Relaxed structures: Mg5CrNi2O8

In Mg5CrNi2O8, every Mg atom was replaced by Ca, Zn, Cd or Hg. Each began in the structure of Mg5CrNi2O8, and the atoms and the lattice relaxed within its symmetry.

Ca5CrNi2O8 (P4/mmm), spin-polarized, unstable to distortion according to a learned potential, relaxed in PBEsol:
{"group": "P4/mmm", "cell": {"a": 4.519, "c": 9.319}, "sites": [["Ca", "1c", 0.5, 0.5, 0], ["Ca", "4i", 0, 0.5, 0.2603], ["Cr", "1a", 0, 0, 0], ["Ni", "1b", 0, 0, 0.5], ["Ni", "1d", 0.5, 0.5, 0.5], ["O", "2e", 0, 0.5, 0.5], ["O", "2f", 0, 0.5, 0], ["O", "2g", 0, 0, 0.2099], ["O", "2h", 0.5, 0.5, 0.2652]]}

Zn5CrNi2O8 (P4/mmm), spin-polarized, relaxed in PBEsol:
{"group": "P4/mmm", "cell": {"a": 4.207, "c": 8.623}, "sites": [["Cr", "1a", 0, 0, 0], ["Ni", "1b", 0, 0, 0.5], ["Ni", "1d", 0.5, 0.5, 0.5], ["O", "2e", 0, 0.5, 0.5], ["O", "2f", 0, 0.5, 0], ["O", "2g", 0, 0, 0.2312], ["O", "2h", 0.5, 0.5, 0.25], ["Zn", "1c", 0.5, 0.5, 0], ["Zn", "4i", 0, 0.5, 0.2602]]}

Cd5CrNi2O8 (P4/mmm), spin-polarized, unstable to distortion according to a learned potential, relaxed in PBEsol:
{"group": "P4/mmm", "cell": {"a": 4.357, "c": 10.024}, "sites": [["Cd", "1c", 0.5, 0.5, 0], ["Cd", "4i", 0, 0.5, 0.2655], ["Cr", "1a", 0, 0, 0], ["Ni", "1b", 0, 0, 0.5], ["Ni", "1d", 0.5, 0.5, 0.5], ["O", "2e", 0, 0.5, 0.5], ["O", "2f", 0, 0.5, 0], ["O", "2g", 0, 0, 0.1922], ["O", "2h", 0.5, 0.5, 0.2944]]}

Hg5CrNi2O8 (P4/mmm), spin-polarized, unstable to distortion according to a learned potential, relaxed in PBEsol (doubtful):
{"group": "P4/mmm", "cell": {"a": 4.259, "c": 11.447}, "sites": [["Cr", "1a", 0, 0, 0], ["Hg", "1c", 0.5, 0.5, 0], ["Hg", "4i", 0, 0.5, 0.2643], ["Ni", "1b", 0, 0, 0.5], ["Ni", "1d", 0.5, 0.5, 0.5], ["O", "2e", 0, 0.5, 0.5], ["O", "2f", 0, 0.5, 0], ["O", "2g", 0, 0, 0.1648], ["O", "2h", 0.5, 0.5, 0.3406]]}

Cd5CrNi2O8 (P4/mmm), held on the lattice of Mg5CrNi2O8, spin-polarized, relaxed in r2SCAN:
{"group": "P4/mmm", "cell": {"a": 4.23, "c": 8.354}, "sites": [["Cd", "1c", 0.5, 0.5, 0], ["Cd", "4i", 0, 0.5, 0.2549], ["Cr", "1a", 0, 0, 0], ["Ni", "1b", 0, 0, 0.5], ["Ni", "1d", 0.5, 0.5, 0.5], ["O", "2e", 0, 0.5, 0.5], ["O", "2f", 0, 0.5, 0], ["O", "2g", 0, 0, 0.2333], ["O", "2h", 0.5, 0.5, 0.2681]]}

Cd5CrNi2O8 (P4/mmm), held on the lattice of Mg5CrNi2O8, spin-polarized, relaxed in PBEsol (doubtful):
{"group": "P4/mmm", "cell": {"a": 4.193, "c": 8.431}, "sites": [["Cd", "1c", 0.5, 0.5, 0], ["Cd", "4i", 0, 0.5, 0.2571], ["Cr", "1a", 0, 0, 0], ["Ni", "1b", 0, 0, 0.5], ["Ni", "1d", 0.5, 0.5, 0.5], ["O", "2e", 0, 0.5, 0.5], ["O", "2f", 0, 0.5, 0], ["O", "2g", 0, 0, 0.2213], ["O", "2h", 0.5, 0.5, 0.2769]]}
